Relaxed structures: I41/amd ScVO4(100) on Fm-3m ThO2(111)

2 cells of ScVO4(100) on 6 of ThO2(111), with [010] along [1-21]; the film is strained by +1.1% and −3.1% in the plane and +1.1% along its normal. The learned potential PET-MAD placed the film on the substrate, for up to three pairs of terminations. DFT then relaxed up to 6 Å on each side of the interface, with the rest of the substrate held and the rest of the film rigid, and the same atoms of each slab alone.

The interface (168 O, 24 Sc, 36 Th and 24 V atoms), relaxed in r2SCAN+rVV10:
252
Lattice="0 6.8458 0 -11.8573 0 0 0 0 53.76" pbc="T T F"
O -7.91 0.001 7.404
O -3.957 0.001 7.404
O -0.005 0.001 7.404
O -9.886 3.424 7.404
O -5.933 3.424 7.404
O -1.981 3.424 7.404
Th -9.884 1.14 8.139
Th -5.931 1.14 8.139
Th -1.979 1.14 8.139
Th -7.908 4.563 8.139
Th -3.955 4.563 8.139
Th -0.003 4.563 8.139
O -7.906 2.284 8.98
O -3.954 2.284 8.98
O -0.001 2.284 8.98
O -9.882 5.707 8.98
O -5.93 5.707 8.98
O -1.977 5.707 8.98
O -9.881 1.141 10.49
O -5.928 1.141 10.49
O -1.976 1.141 10.49
O -7.905 4.563 10.49
O -3.952 4.563 10.49
O 0 4.563 10.49
Th -7.907 2.282 11.308
Th -3.955 2.282 11.308
Th -0.002 2.282 11.308
Th -9.883 5.705 11.308
Th -5.931 5.705 11.308
Th -1.978 5.705 11.308
O -7.905 0 12.125
O -3.952 0 12.125
O 0 0 12.125
O -9.881 3.423 12.125
O -5.929 3.423 12.125
O -1.976 3.423 12.125
O -7.905 2.282 13.739
O -3.952 2.282 13.739
O 0 2.282 13.739
O -9.881 5.705 13.739
O -5.929 5.705 13.739
O -1.976 5.705 13.739
Th -7.905 0 14.545
Th -3.952 0 14.545
Th 0 0 14.545
Th -9.881 3.423 14.545
Th -5.929 3.423 14.545
Th -1.976 3.423 14.545
O -9.881 1.141 15.352
O -5.929 1.141 15.352
O -1.976 1.141 15.352
O -7.905 4.564 15.352
O -3.952 4.564 15.352
O 0 4.564 15.352
O -7.905 0 16.966
O -3.952 0 16.966
O 0 0 16.966
O -9.881 3.423 16.966
O -5.929 3.423 16.966
O -1.976 3.423 16.966
Th -9.881 1.141 17.772
Th -5.929 1.141 17.772
Th -1.976 1.141 17.772
Th -7.905 4.564 17.772
Th -3.952 4.564 17.772
Th 0 4.564 17.772
O -7.905 2.282 18.579
O -3.952 2.282 18.579
O 0 2.282 18.579
O -9.881 5.705 18.579
O -5.929 5.705 18.579
O -1.976 5.705 18.579
O -9.883 1.142 20.197
O -5.924 1.149 20.199
O -1.977 1.141 20.189
O -11.854 4.565 20.196
O -7.903 4.564 20.189
O -3.956 4.571 20.2
Th -7.905 2.276 21.002
Th -3.942 2.296 21.001
Th -0.004 2.284 21.004
Th -9.875 5.708 21.004
Th -5.938 5.719 21.001
Th -1.974 5.699 21.002
O -3.933 0.021 21.831
O -0.019 0 21.826
O -9.86 3.424 21.826
O -5.947 3.444 21.832
O -1.97 3.417 21.814
O -7.908 6.84 21.815
O -7.904 2.222 23.398
O -11.834 2.296 23.369
O -3.959 2.353 23.374
O -1.974 5.645 23.398
O -9.9 5.723 23.37
O -5.918 5.774 23.375
Th -7.906 0 24.233
Th -3.948 0.036 24.183
Th -9.861 3.416 24.185
Th -1.97 3.422 24.232
Th -5.929 3.459 24.185
Th -0.016 6.838 24.187
O -1.976 1.145 24.799
O -7.903 4.57 24.798
O -9.963 1.081 25.04
O -11.768 4.503 25.031
O -5.833 1.211 25.05
O -4.04 4.633 25.056
O -8.402 2.584 26.825
O -2.409 2.949 26.829
O -1.424 6.019 26.824
O -7.422 6.364 26.828
O -3.797 0.59 27.679
O -6.031 4.008 27.683
O -0.09 1.444 27.779
O -9.738 4.86 27.776
V -7.171 2.728 27.958
V -1.223 2.728 28.007
V -8.605 6.143 28.008
V -2.657 6.159 27.956
Sc -10.088 2.7 28.134
Sc -4.168 2.759 28.079
Sc -11.596 6.13 28.134
Sc -5.66 6.176 28.078
O -9.702 0.581 28.232
O -6.053 1.447 28.18
O -0.127 4.011 28.233
O -3.775 4.876 28.177
O -1.677 6.329 29.35
O -2.254 2.551 29.356
O -8.152 2.899 29.351
O -7.573 5.968 29.356
O -4.558 2.802 30.144
O -5.268 6.224 30.143
O -10.466 2.68 30.174
O -11.219 6.105 30.173
O -9.021 0.614 31.426
O -6.725 1.442 31.426
Sc -8.602 2.732 31.434
V -5.654 2.759 31.449
Sc -2.683 2.752 31.436
O -0.804 4.037 31.423
O -3.099 4.867 31.424
Sc -7.142 6.173 31.436
V -4.172 6.182 31.448
Sc -1.223 6.155 31.433
O -3.121 0.655 31.485
O -0.779 1.406 31.483
V -11.586 2.725 31.459
O -6.707 4.076 31.483
O -9.048 4.828 31.479
V -10.098 6.147 31.458
O -10.534 2.746 32.776
O -4.606 2.746 32.776
O -11.149 6.165 32.774
O -5.221 6.165 32.774
O -8.192 2.748 33.539
O -2.263 2.748 33.539
O -7.562 6.163 33.538
O -1.633 6.163 33.538
O -9.67 0.65 34.864
O -3.741 0.65 34.864
O -6.088 1.413 34.865
O -0.159 1.413 34.865
Sc -10.101 2.744 34.867
V -7.136 2.745 34.867
Sc -4.172 2.744 34.867
V -1.207 2.745 34.867
O -6.082 4.074 34.87
O -0.154 4.074 34.87
O -9.668 4.838 34.869
O -3.739 4.838 34.869
Sc -11.581 6.167 34.868
V -8.616 6.167 34.866
Sc -5.652 6.167 34.868
V -2.688 6.167 34.866
O -8.185 2.742 36.197
O -2.256 2.742 36.197
O -7.57 6.169 36.2
O -1.641 6.169 36.2
O -10.526 2.74 36.961
O -4.597 2.74 36.961
O -11.156 6.171 36.963
O -5.227 6.171 36.963
O -9.047 0.651 38.294
O -3.118 0.651 38.294
O -6.703 1.415 38.293
O -0.775 1.415 38.293
V -11.581 2.744 38.29
Sc -8.616 2.744 38.292
V -5.652 2.744 38.29
Sc -2.688 2.744 38.292
O -6.706 4.073 38.288
O -0.777 4.073 38.288
O -9.052 4.835 38.289
O -3.123 4.835 38.289
V -10.1 6.168 38.291
Sc -7.136 6.167 38.291
V -4.171 6.168 38.291
Sc -1.208 6.167 38.291
O -10.534 2.746 39.623
O -4.606 2.746 39.623
O -11.149 6.165 39.621
O -5.221 6.165 39.621
O -8.192 2.748 40.386
O -2.263 2.748 40.386
O -7.562 6.163 40.385
O -1.633 6.163 40.385
O -9.683 0.636 41.701
O -3.754 0.636 41.701
O -6.072 1.425 41.7
O -0.143 1.425 41.7
Sc -10.109 2.745 41.725
V -7.13 2.744 41.699
Sc -4.18 2.745 41.725
V -1.201 2.744 41.699
O -6.069 4.061 41.709
O -0.141 4.061 41.709
O -9.681 4.85 41.706
O -3.752 4.85 41.706
Sc -11.568 6.168 41.725
V -8.62 6.166 41.698
Sc -5.639 6.168 41.725
V -2.692 6.166 41.698
O -8.222 2.739 43.005
O -2.293 2.739 43.005
O -7.53 6.169 43.006
O -1.601 6.169 43.006
O -10.54 2.735 43.811
O -4.611 2.735 43.811
O -11.139 6.168 43.813
O -5.21 6.168 43.813
Sc -8.634 2.739 45.035
Sc -2.705 2.739 45.035
Sc -7.114 6.165 45.032
Sc -1.186 6.165 45.032
V -11.534 2.741 45.213
V -5.606 2.741 45.213
O -6.737 4.035 45.247
O -0.809 4.035 45.247
O -9.011 4.868 45.248
O -3.083 4.868 45.248
V -10.142 6.163 45.215
V -4.213 6.163 45.215
O -9.009 0.611 45.254
O -3.08 0.611 45.254
O -6.739 1.448 45.254
O -0.811 1.448 45.254
O -10.325 2.743 46.361
O -4.396 2.743 46.361
O -11.352 6.162 46.361
O -5.423 6.162 46.361

The strained slab of I41/amd ScVO4(100) alone (96 O, 24 Sc and 24 V atoms), relaxed in r2SCAN+rVV10:
144
Lattice="0 6.8458 0 -11.8573 0 0 0 0 33.6" pbc="T T F"
O -8.386 2.757 7.015
O -2.458 2.757 7.015
O -7.354 6.181 7.015
O -1.425 6.181 7.015
O -9.702 0.629 8.141
O -3.773 0.629 8.141
O -6.039 1.464 8.142
O -0.111 1.464 8.142
O -6.039 4.052 8.142
O -0.111 4.052 8.142
O -9.702 4.887 8.141
O -3.773 4.887 8.141
V -7.177 2.758 8.164
V -1.248 2.758 8.164
V -8.564 6.181 8.164
V -2.636 6.181 8.164
Sc -10.084 2.758 8.34
Sc -4.155 2.758 8.34
Sc -11.586 6.181 8.339
Sc -5.657 6.181 8.339
O -8.16 2.758 9.57
O -2.231 2.758 9.57
O -7.583 6.181 9.57
O -1.655 6.181 9.57
O -10.482 2.759 10.377
O -4.553 2.759 10.377
O -11.189 6.183 10.376
O -5.26 6.183 10.376
O -9.03 0.656 11.676
O -3.101 0.656 11.676
O -6.714 1.441 11.675
O -0.785 1.441 11.675
V -11.583 2.76 11.678
Sc -8.603 2.76 11.651
V -5.654 2.76 11.678
Sc -2.674 2.76 11.651
O -6.715 4.078 11.672
O -0.786 4.078 11.672
O -9.03 4.864 11.673
O -3.101 4.864 11.673
V -10.089 6.182 11.678
Sc -7.14 6.182 11.651
V -4.161 6.182 11.678
Sc -1.212 6.182 11.651
O -10.53 2.762 12.997
O -4.602 2.762 12.997
O -11.145 6.181 12.994
O -5.216 6.181 12.994
O -8.188 2.764 13.76
O -2.259 2.764 13.76
O -7.558 6.179 13.758
O -1.629 6.179 13.758
O -9.666 0.666 15.085
O -3.737 0.666 15.085
O -6.084 1.428 15.086
O -0.155 1.428 15.086
Sc -10.096 2.76 15.088
V -7.132 2.761 15.088
Sc -4.168 2.76 15.088
V -1.203 2.761 15.088
O -6.078 4.09 15.091
O -0.15 4.09 15.091
O -9.664 4.854 15.09
O -3.735 4.854 15.09
Sc -11.576 6.183 15.089
V -8.612 6.183 15.087
Sc -5.648 6.183 15.089
V -2.684 6.183 15.087
O -8.181 2.758 16.418
O -2.252 2.758 16.418
O -7.566 6.185 16.421
O -1.637 6.185 16.421
O -10.522 2.756 17.182
O -4.593 2.756 17.182
O -11.152 6.186 17.183
O -5.223 6.186 17.183
O -9.043 0.667 18.515
O -3.114 0.667 18.515
O -6.699 1.431 18.514
O -0.771 1.431 18.514
V -11.576 2.76 18.511
Sc -8.612 2.76 18.513
V -5.648 2.76 18.511
Sc -2.683 2.76 18.513
O -6.702 4.089 18.509
O -0.773 4.089 18.509
O -9.048 4.851 18.51
O -3.119 4.851 18.51
V -10.096 6.184 18.511
Sc -7.132 6.182 18.512
V -4.167 6.184 18.511
Sc -1.203 6.182 18.512
O -10.53 2.762 19.844
O -4.602 2.762 19.844
O -11.145 6.181 19.842
O -5.216 6.181 19.842
O -8.188 2.764 20.607
O -2.259 2.764 20.607
O -7.558 6.179 20.605
O -1.629 6.179 20.605
O -9.679 0.652 21.922
O -3.75 0.652 21.922
O -6.068 1.44 21.921
O -0.139 1.44 21.921
Sc -10.104 2.761 21.945
V -7.126 2.759 21.92
Sc -4.176 2.761 21.945
V -1.197 2.759 21.92
O -6.065 4.077 21.93
O -0.136 4.077 21.93
O -9.677 4.866 21.927
O -3.748 4.866 21.927
Sc -11.563 6.183 21.946
V -8.616 6.182 21.919
Sc -5.635 6.183 21.946
V -2.688 6.182 21.919
O -8.218 2.755 23.226
O -2.289 2.755 23.226
O -7.526 6.184 23.226
O -1.597 6.184 23.226
O -10.536 2.751 24.032
O -4.607 2.751 24.032
O -11.135 6.183 24.034
O -5.206 6.183 24.034
Sc -8.63 2.754 25.256
Sc -2.701 2.754 25.256
Sc -7.11 6.181 25.253
Sc -1.182 6.181 25.253
V -11.53 2.756 25.434
V -5.602 2.756 25.434
V -10.137 6.179 25.436
V -4.209 6.179 25.436
O -9.005 0.626 25.474
O -3.076 0.626 25.474
O -6.735 1.464 25.475
O -0.806 1.464 25.475
O -6.733 4.05 25.467
O -0.805 4.05 25.467
O -9.007 4.884 25.469
O -3.078 4.884 25.469
O -10.321 2.759 26.582
O -4.392 2.759 26.582
O -11.348 6.178 26.582
O -5.419 6.178 26.582
